Relaxed surfaces of GeMn2Fe (I-4m2)

Miller indices refer to the conventional cell with roughly a = 3.7 Å, c = 7.5 Å. A slab's termination, or an adsorbate's site, needn't be the most stable one. Unless it was free, the lattice is the bulk crystal's, which may come from another functional.

A (112) slab (5 Fe, 5 Ge and 10 Mn atoms, net moment 10.2 μB), relaxed in r2SCAN:
20
Lattice="4.6527 0 0 0 5.1802 0 0 0 22.8867" pbc="T T F"
Ge 4.607 5.146 6.977
Mn 2.248 1.264 7.076
Mn 4.605 2.576 7.067
Fe 2.238 3.877 7.157
Mn 3.213 0.014 9.265
Fe 0.849 1.304 9.284
Ge 3.175 2.597 9.28
Mn 0.843 3.907 9.273
Ge 1.769 0.01 11.443
Mn 4.095 1.314 11.443
Mn 1.769 2.609 11.443
Fe 4.095 3.91 11.443
Mn 0.325 0.014 13.622
Fe 2.689 1.304 13.602
Ge 0.363 2.597 13.607
Mn 2.695 3.907 13.614
Fe 1.3 3.877 15.729
Mn 1.289 1.264 15.81
Mn 3.586 2.576 15.82
Ge 3.584 5.146 15.91

A (001) slab (3 Fe, 3 Ge and 6 Mn atoms, net moment 7.1 μB), relaxed in r2SCAN with the first 4 atoms held:
12
Lattice="3.663 0 0 0 3.663 0 0 0 23.9428" pbc="T T F"
Mn 1.831 0 11.005
Fe 0 1.831 11.005
Ge 0 0 12.938
Mn 1.831 1.831 12.938
Mn 0 1.831 6.956
Fe 1.831 0 7.143
Mn 0 0 9.03
Ge 1.831 1.831 9.089
Fe 1.831 0 14.89
Mn 0 1.831 14.882
Ge 1.831 1.831 16.751
Mn 0 0 16.894
